SrInAlTeSe3 (Aem2)

SrInAlTeSe3 was modelled from SrInAlTe4 (P4/nbm; itself a constructed crystal) by replacing 75% of the Te by Se in an ordered pattern.

Our DFT code relaxed the cell in r2SCAN, with our DFT code's soft PAW datasets, plane waves to 500 eV, Gaussian smearing of 0.02 eV. That geometry also served for the hybrid HSE06 (VASP). A copy was also relaxed with PBEsol (our DFT code).

Computing times, on virtual CPUs of a shared AMD EPYC server
Method | k-points | One run
r2SCAN (our DFT code) | 3×3×4 | 92 s on 1 CPU
PBEsol (our DFT code) | 3×3×4 | 62 s on 1 CPU
HSE06 (VASP) | 2×2×2 | not given
DD-r2SCANH (VASP) | 2×2×2 | not given
One run is the wall time to compute the 14-atom cell from scratch, at fixed geometry with those k-points, plus any analysis of its bands, orbitals and charges, which differs between methods. One run of DD-r2SCANH (VASP) leaves out the run for its permittivity.

Spin-orbit coupling is left out of the properties listed below, though the crystal holds Te.

Property | r2SCAN | HSE06 | PBEsol
Band gap (eV) | 1.70 | 2.13 | 1.13
Formation energy (eV/atom) | −1.239 | n/a | −1.021
Volume per atom (Å³) | 30.76 | n/a | 29.34
Mean static permittivity | 10.1 | n/a | 11.5
Bulk modulus (GPa) | n/a | n/a | 29
Harmonic-mean electron mass (m_e) | 0.281 | n/a | 0.241

In r2SCAN the gap is indirect; the valence edge is mainly Se p and Te p; the conduction edge is mainly In s and Se p.

At 0 K, r2SCAN finds no imaginary vibration at the zone centre. Its r2SCAN energy of mixing from SrInAlTe4 and SrInAlSe4 in the P4/nbm structure is +14 meV/atom.

The crystal is orthorhombic (Aem2). Its primitive cell in extended XYZ format, in Å:
14
Lattice="8.0175 0.0323 0 0.0323 8.0175 0 0 0 6.6994" pbc="T T T"
Al 4.027 0.035 0.013
Al 0.035 4.027 6.687
Sr 8.015 8.015 0
Sr 3.99 3.99 0
In 4.091 0.098 3.434
In 0.098 4.091 3.265
Se 6.699 5.393 1.47
Se 5.393 6.699 5.229
Se 1.369 5.362 5.176
Se 1.368 2.674 1.47
Se 2.674 1.368 5.229
Se 5.362 1.369 1.523
Te 2.605 6.598 1.669
Te 6.598 2.605 5.031